Relaxed structures from a DFT study of interstitial N at the perfect screw dislocation in Si (Fd-3m)

They can include metastable forms and reference structures, such as a clean host or a free molecule. Learned potentials proposed many of the starting structures, and made any amorphous part.

The defect in the dipole's cell (NSi576), relaxed in r2SCAN:
577
Lattice="20.3435 -18.8596 1.9249 19.8426 18.8596 -1.9245 0 0 15.3992" pbc="T T T"
Si 28.891 9.812 -0.955
Si 13.282 8.969 -0.689
Si 26.658 9.067 -0.729
Si 13.277 6.612 -0.624
Si 15.501 9.776 -0.552
Si 24.411 13.009 -0.575
Si 17.763 5.876 -0.46
Si 24.442 5.922 -0.531
Si 19.973 9.039 -0.493
Si 22.195 9.843 -0.536
Si 15.499 12.135 -0.52
Si 22.188 12.203 -0.485
Si 19.982 6.682 -0.45
Si 17.718 12.935 -0.445
Si 17.791 3.521 -0.318
Si 17.695 15.291 -0.313
Si 19.907 16.106 -0.292
Si 13.568 -0.453 0.049
Si 15.733 0.362 -0.027
Si 39.051 0.385 0.012
Si 28.811 0.475 0.014
Si 19.848 18.458 -0.044
Si 5.596 0.442 0.081
Si 24.653 -3.502 0.395
Si 13.502 -2.812 0.361
Si 5.486 2.787 0.359
Si 34.5 3.458 0.385
Si 26.869 -2.688 0.534
Si 32.275 2.634 0.51
Si 11.317 -3.702 0.644
Si 7.717 3.512 0.609
Si 11.306 -6.022 0.719
Si 7.71 5.887 0.704
Si 29.143 -6.656 0.843
Si 30.018 6.658 0.845
Si 29.143 -9.023 0.921
Si 30.02 9.019 0.92
Si 9.053 -6.688 1.044
Si 9.925 9.022 0.97
Si 9.924 6.657 1.05
Si 31.351 -5.866 1.183
Si 27.789 3.619 1.238
Si 27.775 5.954 1.167
Si 12.158 9.771 1.189
Si 25.546 9.849 1.238
Si 31.327 -3.479 1.285
Si 12.203 2.678 1.35
Si 14.409 5.843 1.344
Si 25.544 12.214 1.3
Si 6.763 -2.664 1.378
Si 16.631 6.645 1.439
Si 23.326 6.704 1.404
Si 16.624 9.003 1.388
Si 23.318 9.063 1.372
Si 18.845 9.806 1.43
Si 14.375 12.92 1.392
Si 4.544 -3.486 1.5
Si 33.569 -2.793 1.53
N 29.402 0.157 1.546
Si 25.587 2.78 1.528
Si 14.424 3.485 1.493
Si 21.105 5.903 1.481
Si 18.837 12.163 1.473
Si 21.055 12.968 1.462
Si 10.284 -0.55 1.604
Si 18.918 2.736 1.639
Si 21.13 3.545 1.616
Si 21.028 15.323 1.603
Si 33.421 -0.451 1.806
Si 25.573 0.422 1.848
Si 23.387 -0.375 1.92
Si 2.195 0.418 1.906
Si 12.403 0.354 1.884
Si 18.988 0.384 1.906
Si 35.661 0.354 1.911
Si 16.781 -0.432 1.956
Si 6.677 -0.338 2.027
Si 19.154 -16.122 2.182
Si 21.366 -15.306 2.203
Si 21.287 -3.535 2.21
Si 16.832 -2.786 2.187
Si 21.348 -12.949 2.334
Si 19.09 -6.699 2.34
Si 14.618 -3.59 2.291
Si 23.5 -2.722 2.258
Si 35.643 2.7 2.261
Si 4.36 3.576 2.285
Si 16.875 -12.225 2.373
Si 23.566 -12.145 2.409
Si 16.873 -9.864 2.425
Si 23.568 -9.785 2.442
Si 19.095 -9.058 2.383
Si 14.63 -5.946 2.421
Si 21.31 -5.892 2.351
Si 14.65 -13.035 2.463
Si 25.796 -6.617 2.516
Si 10.153 -2.774 2.512
Si 12.412 -9.096 2.623
Si 25.787 -8.975 2.58
Si 12.415 -6.746 2.63
Si 28.042 -3.46 2.586
Si 31.148 3.476 2.562
Si 28.03 -5.836 2.708
Si 8.812 2.869 2.655
Si 31.153 5.839 2.698
Si 8.71 0.563 2.931
Si 28.893 9.823 2.899
Si 7.934 -5.868 3.035
Si 11.058 5.851 3.042
Si 32.501 -6.735 3.101
Si 28.871 0.559 3.081
Si 28.909 2.874 3.143
Si 26.668 6.701 3.146
Si 26.663 9.063 3.137
Si 7.945 -3.498 3.154
Si 30.238 -2.697 3.24
Si 11.059 3.484 3.183
Si 13.283 6.634 3.227
Si 13.277 8.996 3.159
Si 24.443 5.924 3.325
Si 15.502 9.782 3.296
Si 22.191 9.837 3.31
Si 15.495 12.14 3.326
Si 24.407 13 3.262
Si 34.702 -3.582 3.447
Si 17.756 5.869 3.386
Si 19.976 6.676 3.395
Si 19.969 9.033 3.353
Si 22.186 12.196 3.361
Si 17.715 12.941 3.404
Si 3.394 -2.718 3.48
Si 15.564 2.697 3.474
Si 17.78 3.512 3.525
Si 24.465 3.567 3.45
Si 17.693 15.298 3.536
Si 36.917 -2.783 3.551
Si 22.251 2.766 3.56
Si 19.904 16.109 3.56
Si 3.243 -0.377 3.819
Si 36.863 -0.428 3.779
Si 26.769 -0.331 3.796
Si 15.604 0.355 3.83
Si 22.303 0.414 3.824
Si 39.073 0.384 3.831
Si 19.835 18.46 3.823
Si 13.379 -0.46 3.931
Si 20.109 -0.402 3.854
Si 5.407 0.438 3.897
Si 32.474 0.352 3.884
Si 22.493 -16.092 4.101
Si 18.02 -15.349 4.137
Si 17.953 -3.569 4.127
Si 20.164 -2.754 4.105
Si 24.639 -3.489 4.249
Si 13.489 -2.805 4.209
Si 5.473 2.796 4.21
Si 18.003 -12.991 4.277
Si 24.688 -12.929 4.336
Si 20.223 -12.182 4.268
Si 20.22 -9.824 4.31
Si 15.755 -6.727 4.333
Si 22.438 -6.659 4.301
Si 17.973 -5.925 4.258
Si 34.517 3.484 4.252
Si 13.538 -12.245 4.436
Si 15.756 -9.085 4.366
Si 22.442 -9.018 4.352
Si 24.66 -5.851 4.4
Si 26.852 -2.663 4.377
Si 30.396 -0.551 4.386
Si 32.296 2.678 4.394
Si 26.91 -12.146 4.508
Si 13.539 -9.891 4.502
Si 26.912 -9.79 4.52
Si 11.257 -3.528 4.458
Si 7.657 3.686 4.494
Si 11.265 -5.904 4.555
Si 7.67 6.005 4.569
Si 29.15 -6.678 4.691
Si 30.018 6.649 4.689
Si 29.141 -9.037 4.766
Si 9.93 9.027 4.821
Si 30.018 9.012 4.766
Si 9.049 -6.672 4.901
Si 9.922 6.668 4.895
Si 31.401 -6.011 5.019
Si 27.793 5.905 5.047
Si 31.402 -3.689 5.082
Si 27.794 3.542 5.149
Si 12.163 9.769 5.064
Si 25.532 9.868 5.081
Si 25.53 12.224 5.15
Si 6.771 -2.696 5.197
Si 12.212 2.649 5.226
Si 14.407 5.831 5.191
Si 16.624 9.001 5.235
Si 23.312 9.065 5.221
Si 4.55 -3.502 5.336
Si 14.431 3.469 5.345
Si 21.097 5.906 5.329
Si 16.629 6.641 5.288
Si 23.316 6.707 5.252
Si 18.847 9.806 5.277
Si 18.841 12.164 5.318
Si 14.385 12.913 5.251
Si 21.061 12.972 5.309
Si 33.591 -2.806 5.382
Si 25.572 2.787 5.391
Si 21.038 15.33 5.448
Si 8.689 0.533 5.452
Si 18.907 2.737 5.483
Si 21.119 3.55 5.461
Si 6.571 -0.371 5.731
Si 33.673 -0.445 5.698
Si 18.971 0.384 5.728
Si 25.646 0.439 5.689
Si 16.78 -0.434 5.756
Si 23.435 -0.371 5.777
Si 2.197 0.416 5.801
Si 35.837 0.361 5.774
Si 12.297 0.323 5.876
Si 19.16 -16.125 6.023
Si 21.372 -15.315 6.047
Si 16.824 -2.785 6.027
Si 14.614 -3.594 6.135
Si 21.287 -3.53 6.065
Si 23.501 -2.716 6.117
Si 35.677 2.702 6.108
Si 4.357 3.574 6.139
Si 21.352 -12.958 6.181
Si 16.881 -12.214 6.227
Si 19.098 -9.052 6.235
Si 19.092 -6.695 6.194
Si 21.311 -5.887 6.203
Si 14.661 -13.018 6.325
Si 23.571 -12.155 6.258
Si 16.877 -9.856 6.277
Si 23.566 -9.798 6.29
Si 14.63 -5.95 6.262
Si 12.406 -9.092 6.445
Si 25.792 -9.015 6.424
Si 12.407 -6.734 6.433
Si 25.788 -6.653 6.36
Si 28.013 -3.507 6.413
Si 8.82 2.755 6.362
Si 31.124 3.473 6.433
Si 10.162 -2.884 6.504
Si 28.015 -5.872 6.55
Si 31.134 5.844 6.555
Si 28.889 9.816 6.744
Si 10.264 -0.578 6.78
Si 30.412 -0.62 6.803
Si 7.916 -5.864 6.892
Si 11.041 5.845 6.885
Si 32.51 -6.74 6.996
Si 7.914 -3.498 7.032
Si 30.268 -2.93 6.964
Si 11.028 3.478 7.005
Si 26.646 6.742 6.965
Si 13.286 8.96 7.008
Si 26.651 9.087 6.97
Si 28.912 2.754 7.07
Si 13.279 6.607 7.074
Si 15.504 9.771 7.147
Si 24.41 13.011 7.12
Si 17.761 5.878 7.237
Si 24.434 5.932 7.17
Si 19.979 6.684 7.247
Si 19.971 9.041 7.204
Si 22.193 9.846 7.161
Si 15.504 12.129 7.179
Si 22.186 12.205 7.213
Si 34.713 -3.592 7.299
Si 3.412 -2.718 7.322
Si 15.578 2.707 7.332
Si 24.443 3.575 7.303
Si 17.722 12.933 7.255
Si 36.924 -2.785 7.41
Si 22.232 2.769 7.406
Si 17.788 3.523 7.378
Si 17.702 15.288 7.387
Si 19.912 16.104 7.408
Si 32.442 0.319 7.604
Si 22.269 0.415 7.647
Si 13.567 -0.452 7.747
Si 3.371 -0.374 7.678
Si 20.068 -0.402 7.692
Si 26.659 -0.375 7.71
Si 36.897 -0.435 7.678
Si 15.731 0.364 7.669
Si 39.078 0.387 7.705
Si 19.856 18.457 7.658
Si 5.595 0.442 7.779
Si 22.488 -16.09 7.96
Si 18.042 -15.339 7.985
Si 17.941 -3.565 7.974
Si 20.151 -2.753 7.953
Si 28.776 0.535 8.001
Si 18.014 -12.985 8.125
Si 20.231 -12.179 8.114
Si 22.439 -6.662 8.15
Si 17.964 -5.922 8.108
Si 24.643 -3.504 8.096
Si 13.502 -2.811 8.06
Si 5.485 2.786 8.058
Si 34.528 3.469 8.09
Si 24.689 -12.929 8.195
Si 20.224 -9.823 8.158
Si 15.75 -9.084 8.217
Si 22.444 -9.019 8.2
Si 15.745 -6.726 8.185
Si 24.661 -5.863 8.244
Si 26.863 -2.699 8.24
Si 32.309 2.649 8.215
Si 13.524 -12.234 8.288
Si 13.522 -9.869 8.35
Si 11.317 -3.701 8.343
Si 7.716 3.509 8.308
Si 26.904 -12.13 8.405
Si 26.909 -9.78 8.397
Si 11.306 -6.021 8.418
Si 7.709 5.884 8.404
Si 29.149 -6.677 8.541
Si 30.014 6.669 8.544
Si 29.145 -9.039 8.62
Si 30.02 9.029 8.619
Si 9.053 -6.685 8.743
Si 9.926 9.013 8.672
Si 9.925 6.65 8.751
Si 31.378 -5.944 8.886
Si 27.754 3.684 8.938
Si 27.761 6.006 8.866
Si 12.166 9.745 8.896
Si 25.539 9.864 8.937
Si 31.378 -3.588 8.974
Si 14.408 5.845 9.047
Si 25.54 12.225 8.999
Si 6.762 -2.663 9.077
Si 12.202 2.679 9.051
Si 16.631 6.645 9.14
Si 23.317 6.714 9.103
Si 16.624 9.002 9.09
Si 23.314 9.071 9.071
Si 18.845 9.806 9.131
Si 14.383 12.907 9.095
Si 4.543 -3.485 9.197
Si 33.595 -2.811 9.23
Si 25.567 2.795 9.228
Si 14.423 3.486 9.194
Si 21.098 5.908 9.18
Si 18.837 12.162 9.175
Si 21.055 12.968 9.163
Si 10.284 -0.548 9.303
Si 18.908 2.738 9.338
Si 21.118 3.551 9.316
Si 21.027 15.323 9.306
Si 33.54 -0.461 9.516
Si 25.503 0.433 9.547
Si 23.335 -0.379 9.62
Si 2.2 0.417 9.607
Si 12.404 0.355 9.583
Si 18.971 0.386 9.606
Si 35.745 0.357 9.609
Si 16.77 -0.431 9.655
Si 6.675 -0.338 9.727
Si 19.162 -16.121 9.88
Si 21.371 -15.305 9.901
Si 21.279 -3.538 9.91
Si 16.828 -2.785 9.887
Si 21.349 -12.949 10.034
Si 19.089 -6.699 10.039
Si 14.617 -3.589 9.991
Si 23.489 -2.722 9.958
Si 35.664 2.702 9.963
Si 4.361 3.575 9.985
Si 16.882 -12.221 10.074
Si 23.567 -12.147 10.109
Si 16.875 -9.862 10.125
Si 23.567 -9.789 10.141
Si 19.097 -9.057 10.083
Si 14.63 -5.945 10.121
Si 21.307 -5.893 10.051
Si 14.659 -13.026 10.165
Si 25.792 -6.628 10.214
Si 10.153 -2.772 10.211
Si 12.413 -9.092 10.322
Si 25.786 -8.983 10.279
Si 12.415 -6.743 10.33
Si 28.041 -3.497 10.279
Si 31.157 3.485 10.254
Si 28.029 -5.864 10.403
Si 8.812 2.869 10.355
Si 31.152 5.85 10.395
Si 28.799 0.569 10.492
Si 8.709 0.563 10.631
Si 28.892 9.83 10.598
Si 7.933 -5.864 10.734
Si 11.058 5.85 10.745
Si 32.518 -6.77 10.813
Si 28.908 2.876 10.778
Si 26.654 6.733 10.843
Si 26.657 9.086 10.836
Si 7.945 -3.496 10.854
Si 30.268 -2.815 10.884
Si 11.059 3.484 10.885
Si 13.283 6.632 10.935
Si 13.278 8.994 10.873
Si 24.435 5.937 11.021
Si 15.504 9.78 11.001
Si 22.19 9.839 11.013
Si 15.496 12.137 11.034
Si 24.407 13.001 10.966
Si 24.449 3.582 11.148
Si 17.755 5.87 11.088
Si 19.975 6.678 11.098
Si 19.969 9.035 11.055
Si 22.185 12.197 11.063
Si 17.715 12.94 11.109
Si 34.713 -3.596 11.152
Si 3.394 -2.719 11.182
Si 15.562 2.699 11.176
Si 17.778 3.513 11.229
Si 17.691 15.297 11.244
Si 36.925 -2.788 11.253
Si 22.24 2.77 11.257
Si 19.902 16.108 11.265
Si 26.772 -0.335 11.418
Si 3.242 -0.377 11.523
Si 36.888 -0.434 11.495
Si 15.602 0.356 11.534
Si 22.274 0.418 11.524
Si 32.545 0.36 11.527
Si 39.089 0.383 11.54
Si 19.832 18.458 11.537
Si 13.378 -0.458 11.632
Si 20.09 -0.402 11.554
Si 5.406 0.437 11.599
Si 30.436 -0.582 11.69
Si 22.495 -16.093 11.802
Si 18.035 -15.344 11.838
Si 17.951 -3.569 11.826
Si 20.161 -2.754 11.805
Si 24.644 -3.482 11.941
Si 13.489 -2.803 11.91
Si 5.472 2.797 11.911
Si 34.525 3.484 11.947
Si 18.01 -12.987 11.978
Si 24.688 -12.93 12.036
Si 20.229 -12.179 11.968
Si 20.223 -9.82 12.009
Si 15.755 -6.726 12.033
Si 22.442 -6.655 12
Si 17.973 -5.924 11.958
Si 13.54 -12.242 12.135
Si 15.757 -9.084 12.065
Si 22.445 -9.015 12.052
Si 24.664 -5.847 12.096
Si 26.865 -2.662 12.062
Si 32.305 2.678 12.083
Si 26.91 -12.149 12.208
Si 13.539 -9.889 12.201
Si 26.911 -9.794 12.22
Si 11.257 -3.526 12.158
Si 7.657 3.687 12.195
Si 11.265 -5.9 12.254
Si 7.67 6.007 12.27
Si 29.148 -6.686 12.393
Si 30.019 6.656 12.385
Si 29.14 -9.043 12.466
Si 9.928 9.031 12.525
Si 30.019 9.018 12.462
Si 9.049 -6.666 12.6
Si 9.921 6.672 12.597
Si 31.403 -6.03 12.713
Si 27.792 5.913 12.715
Si 31.408 -3.713 12.786
Si 27.798 3.553 12.797
Si 12.157 9.784 12.772
Si 25.532 9.868 12.79
Si 6.771 -2.695 12.898
Si 12.212 2.649 12.928
Si 14.408 5.831 12.896
Si 16.625 9 12.939
Si 23.312 9.066 12.923
Si 25.53 12.224 12.855
Si 4.55 -3.501 13.039
Si 14.431 3.468 13.049
Si 21.098 5.907 13.031
Si 16.63 6.641 12.991
Si 23.317 6.707 12.956
Si 18.847 9.806 12.981
Si 18.841 12.164 13.022
Si 14.377 12.919 12.953
Si 21.061 12.972 13.012
Si 33.589 -2.809 13.074
Si 25.577 2.795 13.067
Si 8.69 0.533 13.153
Si 18.909 2.737 13.185
Si 21.121 3.551 13.165
Si 21.038 15.33 13.151
Si 25.656 0.449 13.341
Si 6.571 -0.371 13.432
Si 23.444 -0.369 13.445
Si 33.647 -0.448 13.403
Si 18.972 0.385 13.436
Si 16.781 -0.434 13.461
Si 2.196 0.415 13.508
Si 35.819 0.356 13.469
Si 12.298 0.323 13.579
Si 19.165 -16.125 13.728
Si 21.376 -15.314 13.749
Si 16.825 -2.785 13.728
Si 14.614 -3.593 13.836
Si 21.293 -3.527 13.762
Si 23.509 -2.713 13.813
Si 35.67 2.697 13.81
Si 4.357 3.576 13.841
Si 21.354 -12.957 13.882
Si 16.884 -12.213 13.926
Si 19.1 -9.05 13.935
Si 19.095 -6.692 13.893
Si 21.315 -5.885 13.902
Si 14.663 -13.017 14.023
Si 23.572 -12.154 13.959
Si 16.879 -9.854 13.977
Si 23.567 -9.796 13.99
Si 14.631 -5.948 13.962
Si 12.407 -9.089 14.144
Si 25.792 -9.013 14.122
Si 12.407 -6.731 14.132
Si 25.789 -6.65 14.058
Si 28.009 -3.499 14.102
Si 30.365 -0.595 14.107
Si 8.82 2.756 14.062
Si 31.12 3.483 14.119
Si 28.012 -5.864 14.245
Si 10.162 -2.883 14.204
Si 31.138 5.85 14.248
Si 10.264 -0.577 14.482
Si 7.917 -5.864 14.593
Si 30.25 -2.863 14.606
Si 11.041 5.847 14.586
Si 32.496 -6.718 14.711
Si 7.915 -3.498 14.733
Si 28.906 2.757 14.688
Si 11.028 3.479 14.706
Si 26.66 6.715 14.666
Si 34.697 -3.586 15.004
Si 3.412 -2.718 15.024
Si 15.581 2.704 15.033
Si 24.462 3.566 15.001
Si 36.91 -2.782 15.113
Si 22.247 2.766 15.103
Si 26.664 -0.375 15.349
Si 32.316 0.305 15.25
Si 22.304 0.413 15.344
Si 3.372 -0.374 15.381
Si 20.092 -0.4 15.391
Si 36.858 -0.431 15.389
Si 22.489 -16.09 15.663
Si 18.036 -15.342 15.684
Si 17.947 -3.562 15.674
Si 20.159 -2.752 15.652
Si 18.012 -12.987 15.825
Si 20.229 -12.18 15.814
Si 22.44 -6.662 15.849
Si 17.967 -5.92 15.808
Si 24.69 -12.927 15.896
Si 20.223 -9.823 15.858
Si 15.752 -9.081 15.916
Si 22.444 -9.019 15.9
Si 15.747 -6.723 15.884
Si 24.661 -5.86 15.943
Si 13.526 -12.23 15.985
Si 13.525 -9.866 16.048
Si 26.905 -12.124 16.106
Si 26.91 -9.772 16.098
